Relaxed structures from a DFT study of these cases:
- Cu (Fm-3m)
- pseudomorphic Cu on Rh(100)

They can include metastable forms and reference structures, such as a clean host or a free molecule. Learned potentials proposed many of the starting structures, and made any amorphous part.

Whole layers (CuRh9), relaxed in r2SCAN+rVV10 with the first 2 atoms held:
10
Lattice="2.6787 0 0 0 2.6787 0 0 0 37.2" pbc="T T F"
Rh 0 0 2
Rh 1.339 1.339 3.894
Rh 0 0 5.779
Rh 1.339 1.339 7.688
Rh 0 0 9.574
Rh 1.339 1.339 11.461
Rh 0 0 13.367
Rh 1.339 1.339 15.269
Rh 0 0 17.123
Cu 1.339 1.339 18.855

Whole layers (CuRh9), relaxed in PBEsol with the first 2 atoms held:
10
Lattice="2.673 0 0 0 2.673 0 0 0 37.1215" pbc="T T F"
Rh 0 0 1.996
Rh 1.337 1.337 3.886
Rh 0 0 5.767
Rh 1.337 1.337 7.67
Rh 0 0 9.553
Rh 1.337 1.337 11.437
Rh 0 0 13.338
Rh 1.337 1.337 15.236
Rh 0 0 17.084
Cu 1.337 1.337 18.816

Whole layers (CuRh9), relaxed in rev-vdW-DF2 with the first 2 atoms held:
10
Lattice="2.6953 0 0 0 2.6953 0 0 0 37.4306" pbc="T T F"
Rh 0 0 2.012
Rh 1.348 1.348 3.918
Rh 0 0 5.815
Rh 1.348 1.348 7.734
Rh 0 0 9.633
Rh 1.348 1.348 11.533
Rh 0 0 13.449
Rh 1.348 1.348 15.362
Rh 0 0 17.226
Cu 1.348 1.348 18.989

Whole layers (CuRh9), relaxed in RPBE with the first 2 atoms held:
10
Lattice="2.725 0 0 0 2.725 0 0 0 37.8443" pbc="T T F"
Rh 0 0 2.035
Rh 1.363 1.363 3.961
Rh 0 0 5.877
Rh 1.363 1.363 7.819
Rh 0 0 9.738
Rh 1.363 1.363 11.659
Rh 0 0 13.597
Rh 1.363 1.363 15.532
Rh 0 0 17.415
Cu 1.363 1.363 19.205

Whole layers (Cu2Rh9), relaxed in r2SCAN+rVV10 with the first 2 atoms held:
11
Lattice="2.6787 0 0 0 2.6787 0 0 0 37.2" pbc="T T F"
Rh 0 0 2
Rh 1.339 1.339 3.894
Rh 0 0 5.779
Rh 1.339 1.339 7.687
Rh 0 0 9.574
Rh 1.339 1.339 11.461
Rh 0 0 13.366
Rh 1.339 1.339 15.267
Rh 0 0 17.114
Cu 1.339 1.339 18.93
Cu 0 0 20.479

Whole layers (Cu2Rh9), relaxed in PBEsol with the first 2 atoms held:
11
Lattice="2.673 0 0 0 2.673 0 0 0 37.1215" pbc="T T F"
Rh 0 0 1.996
Rh 1.337 1.337 3.886
Rh 0 0 5.767
Rh 1.337 1.337 7.669
Rh 0 0 9.553
Rh 1.337 1.337 11.437
Rh 0 0 13.336
Rh 1.337 1.337 15.233
Rh 0 0 17.075
Cu 1.337 1.337 18.892
Cu 0 0 20.45

Whole layers (Cu2Rh9), relaxed in rev-vdW-DF2 with the first 2 atoms held:
11
Lattice="2.6953 0 0 0 2.6953 0 0 0 37.4306" pbc="T T F"
Rh 0 0 2.012
Rh 1.348 1.348 3.918
Rh 0 0 5.815
Rh 1.348 1.348 7.734
Rh 0 0 9.633
Rh 1.348 1.348 11.533
Rh 0 0 13.448
Rh 1.348 1.348 15.361
Rh 0 0 17.22
Cu 1.348 1.348 19.06
Cu 0 0 20.657

Whole layers (Cu2Rh9), relaxed in RPBE with the first 2 atoms held:
11
Lattice="2.725 0 0 0 2.725 0 0 0 37.8443" pbc="T T F"
Rh 0 0 2.035
Rh 1.363 1.363 3.961
Rh 0 0 5.877
Rh 1.363 1.363 7.817
Rh 0 0 9.737
Rh 1.363 1.363 11.658
Rh 0 0 13.594
Rh 1.363 1.363 15.529
Rh 0 0 17.404
Cu 1.363 1.363 19.282
Cu 0 0 20.926

Whole layers (Cu3Rh9), relaxed in r2SCAN+rVV10 with the first 2 atoms held:
12
Lattice="2.6787 0 0 0 2.6787 0 0 0 37.2" pbc="T T F"
Rh 0 0 2
Rh 1.339 1.339 3.894
Rh 0 0 5.78
Rh 1.34 1.34 7.688
Rh 0.001 0.001 9.575
Rh 1.34 1.34 11.464
Rh 0.001 0.001 13.371
Rh 1.34 1.34 15.269
Rh 0 0 17.123
Cu 1.339 1.339 18.908
Cu 2.678 2.678 20.522
Cu 1.339 1.339 22.075

Whole layers (Cu3Rh9), relaxed in PBEsol with the first 2 atoms held:
12
Lattice="2.673 0 0 0 2.673 0 0 0 37.1215" pbc="T T F"
Rh 0 0 1.996
Rh 1.337 1.337 3.886
Rh 0 0 5.767
Rh 1.337 1.337 7.67
Rh 0 0 9.553
Rh 1.336 1.336 11.438
Rh 0 0 13.339
Rh 1.336 1.336 15.233
Rh 0 0 17.082
Cu 1.336 1.336 18.872
Cu 2.673 2.673 20.497
Cu 1.336 1.336 22.057

Whole layers (Cu3Rh9), relaxed in rev-vdW-DF2 with the first 2 atoms held:
12
Lattice="2.6953 0 0 0 2.6953 0 0 0 37.4306" pbc="T T F"
Rh 0 0 2.012
Rh 1.348 1.348 3.918
Rh 2.694 2.694 5.813
Rh 1.346 1.346 7.73
Rh 2.693 2.693 9.628
Rh 1.345 1.345 11.528
Rh 2.692 2.692 13.445
Rh 1.344 1.344 15.353
Rh 2.691 2.691 17.218
Cu 1.343 1.343 19.03
Cu 2.691 2.691 20.689
Cu 1.344 1.344 22.29

Whole layers (Cu3Rh9), relaxed in RPBE with the first 2 atoms held:
12
Lattice="2.725 0 0 0 2.725 0 0 0 37.8443" pbc="T T F"
Rh 0 0 2.035
Rh 1.363 1.363 3.961
Rh 0 0 5.877
Rh 1.363 1.363 7.818
Rh 0 0 9.738
Rh 1.363 1.363 11.659
Rh 0 0 13.598
Rh 1.363 1.363 15.53
Rh 0.001 0.001 17.412
Cu 1.363 1.363 19.263
Cu 0.001 0.001 20.979
Cu 1.363 1.363 22.625

Whole layers (CuRh9, net moment 1.8 μB), relaxed in r2SCAN+rVV10 with the first 2 atoms held:
10
Lattice="2.6787 0 0 0 2.6787 0 0 0 37.2" pbc="T T F"
Rh 0 0 2
Rh 1.339 1.339 3.894
Rh 0 0 5.781
Rh 1.339 1.339 7.685
Rh 0 0 9.574
Rh 1.339 1.339 11.471
Rh 0 0 13.371
Rh 1.339 1.339 15.225
Cu 0 0 17.039
Rh 1.339 1.339 18.81

Whole layers (CuRh9, net moment 0.6 μB), relaxed in PBEsol with the first 2 atoms held:
10
Lattice="2.673 0 0 0 2.673 0 0 0 37.1215" pbc="T T F"
Rh 0 0 1.996
Rh 1.337 1.337 3.886
Rh 0 0 5.768
Rh 1.337 1.337 7.667
Rh 0 0 9.553
Rh 1.337 1.337 11.445
Rh 0 0 13.342
Rh 1.337 1.337 15.19
Cu 0 0 16.999
Rh 1.337 1.337 18.752

Whole layers (CuRh9, net moment 0.7 μB), relaxed in rev-vdW-DF2 with the first 2 atoms held:
10
Lattice="2.6953 0 0 0 2.6953 0 0 0 37.4306" pbc="T T F"
Rh 0 0 2.012
Rh 1.348 1.348 3.918
Rh 0 0 5.816
Rh 1.348 1.348 7.731
Rh 0 0 9.632
Rh 1.348 1.348 11.541
Rh 0 0 13.453
Rh 1.348 1.348 15.316
Cu 0 0 17.148
Rh 1.348 1.348 18.933

Whole layers (CuRh9, net moment 1 μB), relaxed in RPBE with the first 2 atoms held:
10
Lattice="2.725 0 0 0 2.725 0 0 0 37.8443" pbc="T T F"
Rh 0 0 2.035
Rh 1.363 1.363 3.961
Rh 0 0 5.878
Rh 1.363 1.363 7.814
Rh 0 0 9.736
Rh 1.363 1.363 11.665
Rh 0 0 13.599
Rh 1.363 1.363 15.479
Cu 0 0 17.355
Rh 1.363 1.363 19.177
